Relaxed surfaces of SrAsNi2 (R-3m)

Miller indices refer to the conventional cell with roughly a = 4.0 Å, c = 15.8 Å. A slab's termination, or an adsorbate's site, needn't be the most stable one. Unless it was free, the lattice is the bulk crystal's, which may come from another functional.

A (0001) slab (6 As, 12 Ni and 6 Sr atoms), relaxed in PBEsol:
24
Lattice="4.0478 0 0 0 7.011 0 0 0 30.8623" pbc="T T F"
Sr 0 7.001 7.938
Ni 2.024 5.889 9.842
Ni 0 2.291 9.966
As 2.024 1.179 10.3
As 0 4.668 10.309
Ni 2.024 3.537 10.486
Ni 0 6.986 10.753
Sr 0 2.355 12.845
Sr 2.024 5.819 12.844
Ni 2.024 1.167 15.057
Ni 0 4.674 15.058
As 0 0 15.431
As 2.024 3.506 15.431
Ni 0 2.337 15.804
Ni 2.024 5.844 15.805
Sr 2.024 1.192 18.018
Sr 0 4.656 18.017
Ni 0 0.025 20.11
Ni 2.024 3.474 20.376
As 0 2.343 20.554
As 2.024 5.832 20.563
Ni 0 4.72 20.897
Ni 2.024 1.122 21.021
Sr 0 0.01 22.925

A (0001) slab (3 As, 6 Ni and 3 Sr atoms), relaxed in PBEsol with the first 4 atoms held:
12
Lattice="4.0478 0 0 -2.0239 3.5055 0 0 0 28.6657" pbc="T T F"
Sr 0 2.337 12.854
Ni 2.024 1.169 15.051
As 0 0 15.431
Ni 0 2.337 15.812
Sr 0 0 7.785
Ni 0 2.337 9.831
As 2.024 1.169 10.365
Ni 0 0 10.655
Sr 2.024 1.169 18.028
Ni 0 0 20.257
As 0 2.337 20.582
Ni 2.024 1.169 20.876

A (10-14) slab (6 As, 12 Ni and 6 Sr atoms), relaxed in PBEsol:
24
Lattice="4.0478 0 0 0 6.9578 0 0 0 29.6038" pbc="T T F"
Ni 0 2.366 7.949
Sr 2.024 6.87 8.2
As 2.024 3.323 8.37
Ni 0 4.547 8.917
Ni 2.024 4.683 10.274
Sr 0 2.246 10.869
As 0 5.727 10.928
Ni 2.024 6.773 11.511
Ni 0 0.061 12.894
As 2.024 1.125 13.487
Sr 2.024 4.599 13.5
Ni 0 2.189 14.125
Ni 2.024 2.414 15.479
Sr 0 0.004 16.104
As 0 3.478 16.117
Ni 2.024 4.542 16.71
Ni 0 4.788 18.093
Sr 2.024 2.357 18.735
As 2.024 5.834 18.675
Ni 0 6.878 19.33
Ni 2.024 0.056 20.687
As 0 1.28 21.234
Sr 0 4.691 21.404
Ni 2.024 2.237 21.655

A (1 0 -1 10) slab (8 As, 16 Ni and 8 Sr atoms), relaxed in PBEsol:
32
Lattice="4.0478 0 0 0 12.7713 0 0 0 25.55" pbc="T T F"
Ni 0 5.211 7.904
As 2.024 6.277 7.942
Sr 0 12.289 7.879
Ni 0 7.566 8.027
Sr 2.024 3.185 9.108
Ni 2.024 8.288 9.127
As 0 9.425 9.447
Ni 2.024 10.69 9.408
Ni 0 11.476 10.589
As 2.024 12.737 10.552
Ni 0 1.172 10.658
Sr 0 6.303 10.657
Ni 2.024 1.947 11.819
As 0 3.143 12.027
Sr 2.024 9.451 12.132
Ni 2.024 4.351 12.187
Ni 0 5.096 13.363
Sr 0 12.767 13.418
As 2.024 6.305 13.523
Ni 0 7.501 13.731
Sr 2.024 3.144 14.893
Ni 2.024 8.275 14.892
As 0 9.482 14.998
Ni 2.024 10.742 14.961
As 2.024 0.023 16.103
Ni 0 11.529 16.142
Ni 0 1.16 16.423
Sr 0 6.262 16.443
Ni 2.024 1.881 17.523
As 0 3.17 17.608
Ni 2.024 4.237 17.646
Sr 2.024 9.929 17.671

A (11-26) slab (7 As, 14 Ni and 7 Sr atoms), relaxed in PBEsol:
28
Lattice="6.9578 0 0 -2.3549 6.6037 0 0 0 25.4202" pbc="T T F"
Sr -0.016 1.146 7.886
Ni 2.38 3.32 7.872
As 3.482 1.259 8.067
Ni 2.038 5.72 8.223
Ni -0.088 6.217 9.308
As 0.968 4.096 9.505
Sr 4.538 4.106 9.486
Ni 2.076 1.977 9.831
Ni -0.065 2.47 10.86
Sr 4.519 0.344 11.065
As 1.018 0.367 11.151
Ni -0.273 4.867 11.354
Ni 4.562 5.336 12.482
Sr 2.141 3.245 12.71
As 5.62 3.245 12.71
Ni -0.28 1.154 12.938
Ni 4.555 1.622 14.067
As 3.265 6.123 14.269
Sr -0.237 6.145 14.355
Ni 4.347 4.02 14.56
Ni 2.206 4.512 15.59
Sr -0.256 2.383 15.934
As 3.314 2.394 15.916
Ni 4.371 0.273 16.112
Ni 2.244 0.77 17.197
As 0.801 5.23 17.354
Ni 1.902 3.169 17.548
Sr 4.299 5.344 17.534
